Relaxed structures from a DFT study of the aqueous equilibrium [Pd(NH2OH)(H2O)3]²⁺ ⇌ [Pd(NH2OH)(OH)(H2O)2]⁺ + H⁺; ligand, in any protonation state: hydroxylamine

They can include metastable forms and fragments. Learned potentials proposed many of the starting structures.

A dissolved species (9 H, 1 N, 4 O and 1 Pd atoms, charge +2, singlet), relaxed in B3LYP-D4 in a continuum of water:
15
pbc="F F F"
Pd -0.294 -0.135 -0.037
N 1.345 0.469 0.948
O 2.039 1.538 0.366
H 1.069 0.808 1.88
H 1.989 -0.325 1.085
O 0.008 -1.996 0.789
O -0.536 1.724 -0.88
O -2.04 -0.749 -0.995
H -2.096 -1.713 -1.125
H -0.707 -2.247 1.405
H -1.338 2.183 -0.566
H 2.462 1.187 -0.441
H -2.159 -0.353 -1.877
H 0.041 -2.704 0.119
H 0.215 2.313 -0.671

A dissolved species (9 H, 1 N, 4 O and 1 Pd atoms, charge +2, singlet), relaxed in B3LYP-D4 in a continuum of water:
15
pbc="F F F"
Pd 0.344 -0.089 0.047
N -0.802 1.073 -1.116
O -1.897 1.664 -0.473
H -0.239 1.864 -1.46
H -1.13 0.545 -1.939
O 1.587 -1.281 1.219
O 0.722 -1.247 -1.614
O -0.013 1.164 1.639
H -2.526 0.942 -0.28
H 1.48 -2.234 1.048
H 1.459 -1.168 2.178
H 1.668 -1.46 -1.71
H 0.259 -2.105 -1.583
H -0.87 1.625 1.543
H -0.042 0.707 2.499

A dissolved species (9 H, 1 N, 4 O and 1 Pd atoms, charge +2, singlet), relaxed in B3LYP-D4 in a continuum of water:
15
pbc="F F F"
Pd 0.017 -0.307 0.199
N 1.152 1.273 -0.296
O 0.463 2.475 -0.499
H 1.722 1.058 -1.129
H 1.802 1.469 0.479
O -1.101 -1.987 0.722
O -1.365 0.923 1.095
O 1.471 -1.508 -0.629
H -0.037 2.371 -1.331
H -1.625 -2.336 -0.022
H -1.74 -1.82 1.437
H -2.283 0.638 0.934
H -1.301 1.841 0.768
H 1.541 -2.365 -0.169
H 1.283 -1.725 -1.561

A dissolved species (9 H, 1 N, 4 O and 1 Pd atoms, charge +2, singlet), relaxed in B3LYP-D4 in a continuum of water:
15
pbc="F F F"
Pd 0.18 0.341 -0.116
N -1.263 -0.804 0.699
O -1.701 -1.802 -0.187
H -2.067 -0.213 0.955
H -0.894 -1.241 1.556
O 1.629 1.583 -0.932
O -0.27 1.772 1.29
O 0.542 -1.075 -1.547
H -0.091 -1.814 -1.425
H -0.073 2.673 0.974
H 1.901 1.322 -1.831
H 2.449 1.605 -0.406
H -2.024 -2.55 0.351
H 0.247 1.662 2.11
H 1.436 -1.46 -1.492

A dissolved species with 12 outer waters (33 H, 1 N, 16 O and 1 Pd atoms, charge +2, singlet), relaxed in B3LYP-D4 in a continuum of water:
51
pbc="F F F"
Pd -0.046 -0.39 1.168
N 1.914 -0.137 1.543
O 2.741 0.104 0.435
H 2.052 0.671 2.193
H 2.257 -0.982 2.019
O 0.133 -2.225 2.069
O -0.18 1.382 0.142
O -2.073 -0.753 0.794
H -2.076 -1.415 0.044
H -0.753 -2.484 2.454
H -1.141 1.635 0.016
H 2.501 -0.578 -0.275
H -2.503 0.072 0.43
H 0.321 -2.864 1.321
H 0.3 2.177 0.526
O 2.19 2.11 3.258
H 1.762 2.732 2.626
H 1.582 2.054 4.011
O -1.66 -2.425 -1.215
H -2.304 -2.988 -1.67
H -0.932 -3.015 -0.901
O -2.767 1.563 -0.291
H -2.842 1.496 -1.276
H -3.415 2.241 0.023
O 4.082 -2.239 -3.104
H 4.636 -1.474 -3.329
H 3.791 -2.587 -3.962
O 3.354 2.733 -0.296
H 3.164 1.787 -0.111
H 3.286 2.822 -1.259
O 1.166 3.439 1.082
H 1.983 3.361 0.519
H 0.809 4.329 0.941
O -2.58 1.226 -2.997
H -1.765 0.679 -2.934
H -3.241 0.646 -3.406
O -0.251 -0.268 -2.334
H -0.134 0.357 -1.594
H -0.795 -1 -1.964
O -2.372 -2.643 2.859
H -2.593 -2.363 3.762
H -2.632 -1.895 2.284
O 0.606 -3.564 -0.174
H 0.956 -4.463 -0.259
H 1.238 -2.962 -0.649
O 2.042 -1.617 -1.406
H 1.324 -1.16 -1.901
H 2.759 -1.822 -2.058
O -4.559 3.433 0.582
H -5.192 3.08 1.227
H -4.141 4.182 1.036

A dissolved species (8 H, 1 N, 4 O and 1 Pd atoms, charge +1, singlet), relaxed in B3LYP-D4 in a continuum of water:
14
pbc="F F F"
Pd 0.115 0.186 -0.142
N -1.25 -0.469 1.214
O -2.442 -0.935 0.634
H -0.848 -1.233 1.772
H -1.491 0.295 1.859
O -1.239 -0.286 -1.503
O 1.419 0.727 1.418
O 1.477 0.883 -1.571
H -2.243 -0.83 -0.352
H -0.862 -0.953 -2.101
H 2.056 1.414 1.154
H 1.961 -0.021 1.729
H 1.085 0.912 -2.461
H 2.262 0.312 -1.651

A dissolved species (6 H, 1 N, 3 O and 1 Pd atoms, charge +1, singlet), relaxed in B3LYP-D4 in a continuum of water:
11
pbc="F F F"
Pd -0.106 -0.039 -0.329
N -1.568 1.137 -1.005
O -1.331 0.191 -1.923
H -1.313 2.093 -1.292
H -2.487 1.073 -0.543
O 1.261 -1.691 -0.454
O 0.774 0.439 1.552
H 2.185 -1.394 -0.525
H 1.237 -2.259 0.336
H 0.142 0.776 2.209
H 1.205 -0.325 1.973

A dissolved species (8 H, 1 N, 4 O and 1 Pd atoms, charge +1, singlet), relaxed in B3LYP-D4 in a continuum of water:
14
pbc="F F F"
Pd 0.184 -0.106 0.252
N -0.686 0.18 -1.562
O -1.747 -0.704 -1.822
H -1.049 1.14 -1.627
H 0.013 0.059 -2.306
O -1.13 -1.566 0.482
O 1.598 1.421 -0.054
O 1.072 -0.483 2.11
H -1.788 -1.233 -0.961
H -1.678 -1.374 1.261
H 2.265 1.189 -0.725
H 1.211 2.262 -0.354
H 1.181 0.317 2.654
H 0.553 -1.102 2.653

A dissolved species (8 H, 1 N, 4 O and 1 Pd atoms, charge +1, singlet), relaxed in B3LYP-D4 in a continuum of water:
14
pbc="F F F"
Pd 0.144 0.048 -0.164
N -1.197 -0.558 1.237
O -2.459 -0.877 0.709
H -0.835 -1.39 1.722
H -1.326 0.182 1.939
O -1.318 -0.239 -1.466
O 1.571 0.37 1.347
O 1.499 0.6 -1.658
H -2.305 -0.743 -0.281
H -1.038 -0.909 -2.111
H 1.735 1.317 1.505
H 2.441 -0.011 1.134
H 2.036 1.378 -1.422
H 1.053 0.832 -2.492

A dissolved species (6 H, 1 N, 3 O and 1 Pd atoms, charge +1, singlet), relaxed in B3LYP-D4 in a continuum of water:
11
pbc="F F F"
Pd -0.067 -0.057 -0.248
N -1.465 1.133 -1.018
O -1.137 0.224 -1.944
H -1.194 2.101 -1.245
H -2.422 1.047 -0.645
O 1.294 -1.714 -0.192
O 0.625 0.363 1.727
H 1.434 -2.135 -1.057
H 2.181 -1.466 0.122
H 0.024 0.941 2.227
H 0.728 -0.437 2.271

A dissolved species (6 H, 1 N, 3 O and 1 Pd atoms, charge +1, singlet), relaxed in B3LYP-D4 in a continuum of water:
11
pbc="F F F"
Pd -0.091 -0.032 -0.338
N -1.584 1.127 -0.967
O -1.345 0.207 -1.91
H -1.354 2.095 -1.237
H -2.493 1.035 -0.49
O 1.307 -1.655 -0.514
O 0.81 0.42 1.538
H 2.231 -1.363 -0.424
H 1.185 -2.328 0.178
H 0.211 0.868 2.159
H 1.122 -0.376 2.005

A dissolved species with 12 outer waters (32 H, 1 N, 16 O and 1 Pd atoms, charge +1, singlet), relaxed in B3LYP-D4 in a continuum of water:
50
pbc="F F F"
Pd 0.245 -0.761 0.311
N -0.654 -1.118 2.088
O -1.936 -1.704 1.958
H -0.079 -1.755 2.673
H -0.777 -0.205 2.564
O -1.512 -1.244 -0.509
O 1.97 -0.161 1.314
O 1.116 -0.311 -1.531
H -2.071 -1.708 0.961
H -1.367 -1.759 -1.32
H 1.855 0.829 1.413
H 2.747 -0.296 0.708
H 0.99 0.673 -1.607
H 0.586 -0.738 -2.28
O 1.224 2.377 1.423
H 0.41 2.239 1.969
H 1.727 3.117 1.838
O -1.037 1.676 2.796
H -1.829 1.865 2.226
H -1.228 2.079 3.656
O -3.107 2.142 1.108
H -2.788 1.841 0.219
H -3.874 1.581 1.302
O -0.362 -1.46 -3.341
H 0.082 -1.795 -4.155
H -1.027 -0.794 -3.643
O -2.255 0.464 -3.922
H -2.253 0.864 -3.018
H -1.935 1.166 -4.51
O 0.541 2.294 -1.22
H 0.849 3.064 -1.721
H 0.816 2.44 -0.278
O 0.745 -3.159 3.655
H -0.056 -3.715 3.512
H 1.44 -3.579 3.126
O 2.626 4.446 2.583
H 2.637 5.245 2.033
H 3.563 4.235 2.722
O 3.739 -0.675 -0.652
H 4.345 0.037 -0.91
H 2.957 -0.572 -1.235
O -2.085 1.274 -1.288
H -1.196 1.696 -1.282
H -1.911 0.332 -1.01
O 0.867 -2.43 -5.628
H 1.038 -3.384 -5.577
H 1.739 -2.036 -5.791
O -1.758 -4.243 3.142
H -1.943 -3.417 2.643
H -1.815 -4.954 2.485
